Relaxed structures: P63/mmc Sr(0001) on P63/mcm Ti5Si3(0001)

3 cells of Sr(0001) on 1 of Ti5Si3(0001), with [01-10] along [11-20]; the film is strained by +0.5% and +0.5% in the plane and −0.1% along its normal. The learned potential PET-MAD placed the film on the substrate, for up to three pairs of terminations. DFT then relaxed up to 6 Å on each side of the interface, with the rest of the substrate held and the rest of the film rigid, and the same atoms of each slab alone.

The strained slab of P63/mmc Sr(0001) alone (Sr12), relaxed in r2SCAN+rVV10:
12
Lattice="7.44 0 0 -3.72 6.4432 0 0 0 24" pbc="T T F"
Sr 0.006 0.008 6.801
Sr 3.726 2.156 6.801
Sr 0.006 4.303 6.801
Sr 1.242 2.145 10.245
Sr -2.478 4.293 10.245
Sr 1.242 6.441 10.245
Sr 0 0.002 13.753
Sr 3.72 2.15 13.753
Sr 0 4.298 13.753
Sr 4.964 0.005 17.199
Sr 1.244 2.153 17.199
Sr -2.476 4.301 17.199

The interface (Si15Sr12Ti25), relaxed in r2SCAN+rVV10:
52
Lattice="7.44 0 0 -3.72 6.4432 0 0 0 38.4" pbc="T T F"
Si 2.897 0.001 7.313
Si -1.446 2.507 7.315
Si 2.274 3.939 7.316
Ti 5.627 0.003 7.414
Ti 0.911 1.574 7.41
Ti -2.811 4.874 7.413
Ti 3.72 2.148 8.379
Ti -0.001 4.296 8.379
Si 4.505 0 9.798
Ti -0.922 1.597 9.835
Si 1.468 2.542 9.796
Si -2.252 3.9 9.798
Ti 2.799 4.844 9.836
Ti -1.875 6.442 9.832
Ti 3.72 2.148 11.068
Ti 0 4.295 11.067
Si 2.918 0 12.348
Ti 5.58 0 12.348
Ti 0.93 1.611 12.348
Si -1.459 2.527 12.348
Si 2.261 3.916 12.348
Ti -2.79 4.832 12.348
Ti 3.72 2.147 13.626
Ti 0 4.295 13.626
Ti 1.85 0 14.901
Si 4.518 0 14.89
Ti -0.925 1.602 14.901
Si 1.461 2.532 14.892
Si -2.259 3.913 14.89
Ti 2.794 4.84 14.899
Ti 3.722 2.147 16.198
Ti -0.001 4.297 16.198
Ti 5.591 0 17.371
Ti 0.924 1.6 17.374
Ti -2.796 4.842 17.372
Si 2.925 0.001 17.483
Si -1.462 2.534 17.482
Si 2.256 3.908 17.48
Ti 3.72 2.149 18.658
Ti 0 4.296 18.658
Sr 2.306 0.006 20.699
Sr -1.156 2.004 20.701
Sr 2.568 4.451 20.697
Sr 3.718 2.16 24.148
Sr 0.001 4.307 24.146
Sr 0.001 0.013 24.345
Sr 2.485 0.022 27.706
Sr -1.235 2.17 27.706
Sr 2.485 4.318 27.706
Sr 0.009 0.025 31.151
Sr 3.729 2.173 31.151
Sr 0.009 4.321 31.151

The interface (Si15Sr12Ti25), relaxed in r2SCAN+rVV10:
52
Lattice="7.44 0 0 -3.72 6.4432 0 0 0 38.4" pbc="T T F"
Ti 3.716 2.153 6.773
Si 2.938 0.02 7.926
Si 5.954 2.535 7.926
Si 2.268 3.892 7.931
Ti 5.614 0.019 8.158
Ti 0.928 1.572 8.158
Ti 4.617 4.86 8.159
Ti -0.003 4.296 9.103
Ti 3.721 2.148 9.255
Ti 1.859 0.005 10.52
Ti 6.507 1.605 10.52
Si 1.445 2.544 10.545
Si -2.24 3.919 10.545
Ti 2.797 4.831 10.521
Si 0.795 6.422 10.546
Ti 3.719 2.148 11.794
Ti -0.001 4.295 11.797
Si 2.918 0 13.07
Ti 5.58 0 13.07
Ti 0.93 1.611 13.07
Si -1.459 2.527 13.07
Si 2.261 3.916 13.07
Ti -2.79 4.832 13.07
Ti 3.72 2.145 14.354
Ti 0.002 4.296 14.356
Ti 1.853 0.005 15.616
Ti 6.508 1.602 15.626
Si 1.45 2.547 15.628
Si -2.238 3.914 15.615
Ti 2.798 4.833 15.621
Si 0.788 6.422 15.632
Ti 3.727 2.15 16.895
Ti -0.005 4.287 17.059
Ti 4.598 4.852 18.044
Si 2.962 0.011 18.144
Ti 5.623 0.027 18.067
Ti 0.936 1.554 18.062
Si 5.949 2.556 18.18
Si 2.249 3.866 18.157
Ti 3.712 2.133 19.437
Sr -0.792 2.043 21.141
Sr 2.271 4.639 21.137
Sr -1.482 5.984 21.097
Sr 3.723 2.048 24.235
Sr 0.005 4.201 24.754
Sr 3.73 6.345 24.777
Sr 6.212 2.049 28.143
Sr 2.492 4.197 28.143
Sr -1.228 6.344 28.143
Sr 3.736 2.052 31.589
Sr 0.016 4.199 31.589
Sr 3.736 6.347 31.589
